Relaxed crystal structures

La9Ni5O19 (P4/mmm), relaxed in r2SCAN:
{"group": "P4/mmm", "cell": {"a": 3.876, "c": 28.647}, "sites": [["La", "1c", 0.5, 0.5, 0], ["La", "2h", 0.5, 0.5, 0.1227], ["La", "2g", 0, 0, 0.2223], ["La", "2g", 0, 0, 0.3412], ["La", "2h", 0.5, 0.5, 0.4406], ["Ni", "2g", 0, 0, 0.0673], ["Ni", "2h", 0.5, 0.5, 0.2816], ["Ni", "1b", 0, 0, 0.5], ["O", "1a", 0, 0, 0], ["O", "4i", 0, 0.5, 0.0665], ["O", "2g", 0, 0, 0.14], ["O", "2h", 0.5, 0.5, 0.2052], ["O", "4i", 0, 0.5, 0.2817], ["O", "2h", 0.5, 0.5, 0.359], ["O", "2g", 0, 0, 0.4228], ["O", "2e", 0, 0.5, 0.5]]}
